Relaxed point defects in Hf2AlN (P63/mmc)

Each is one defect in a periodic cell, named by the atoms that it adds and removes. Nearby atoms may have rearranged, and its site needn't be the most stable one. Unless it was free, the lattice is the bulk crystal's, which may come from another functional.

Cl in place of one N atom (Al18ClHf36N17), relaxed in LDA:
72
Lattice="-9.4388 0 0 4.7194 -8.1743 0 0 0 14.0419" pbc="T T T"
N -3.14 -5.438 0
N 3.14 -5.438 0
N -4.719 -2.725 0.004
N -1.58 -2.736 0
N 1.58 -2.736 0
N -6.279 0 0
N -3.16 0 0
Cl 0 0 0
Hf 0 -7.261 1.263
Hf -3.029 -7.198 1.336
Hf 3.029 -7.198 1.336
Hf -4.719 -4.535 1.254
Hf -1.569 -4.544 1.263
Hf 1.569 -4.544 1.263
Hf 0 -1.952 1.336
Hf -6.287 -1.82 1.254
Hf -3.152 -1.82 1.254
Al -4.719 -6.334 3.524
Al -1.532 -6.334 3.543
Al 1.532 -6.334 3.543
Al 0 -3.681 3.543
Al -6.293 -3.633 3.515
Al -3.146 -3.633 3.515
Al -7.845 -0.92 3.524
Al -4.719 -0.908 3.515
Al -1.594 -0.92 3.524
Hf -3.147 -7.266 5.765
Hf 0 -7.267 5.775
Hf 3.147 -7.266 5.765
Hf -4.719 -4.54 5.774
Hf -1.574 -4.541 5.775
Hf 1.574 -4.541 5.775
Hf -6.292 -1.817 5.774
Hf -3.147 -1.817 5.774
Hf 0 -1.816 5.765
N -3.148 -5.453 7.021
N 3.148 -5.453 7.021
N 0 -5.45 7.021
N -4.719 -2.725 7.021
N -1.571 -2.721 7.021
N 1.571 -2.721 7.021
N -6.297 0 7.021
N -3.142 0 7.021
N 0 0 7.021
Hf -4.719 -6.359 8.277
Hf -1.572 -6.357 8.268
Hf 1.572 -6.357 8.268
Hf -6.293 -3.633 8.267
Hf -3.146 -3.633 8.267
Hf 0 -3.634 8.268
Hf -7.866 -0.908 8.277
Hf -4.719 -0.908 8.267
Hf -1.572 -0.908 8.277
Al -3.126 -7.254 10.518
Al 0 -7.266 10.527
Al 3.126 -7.254 10.518
Al -4.719 -4.494 10.499
Al -1.573 -4.541 10.527
Al 1.573 -4.541 10.527
Al -6.251 -1.84 10.499
Al -3.188 -1.84 10.499
Al 0 -1.84 10.518
Hf -4.719 -6.222 12.706
Hf -7.748 -0.976 12.706
Hf -1.691 -0.976 12.706
Hf -1.567 -6.354 12.788
Hf 1.567 -6.354 12.788
Hf -6.288 -3.63 12.779
Hf -3.151 -3.63 12.779
Hf 0 -3.64 12.788
Hf -4.719 -0.913 12.779
N 0 -5.45 14.038
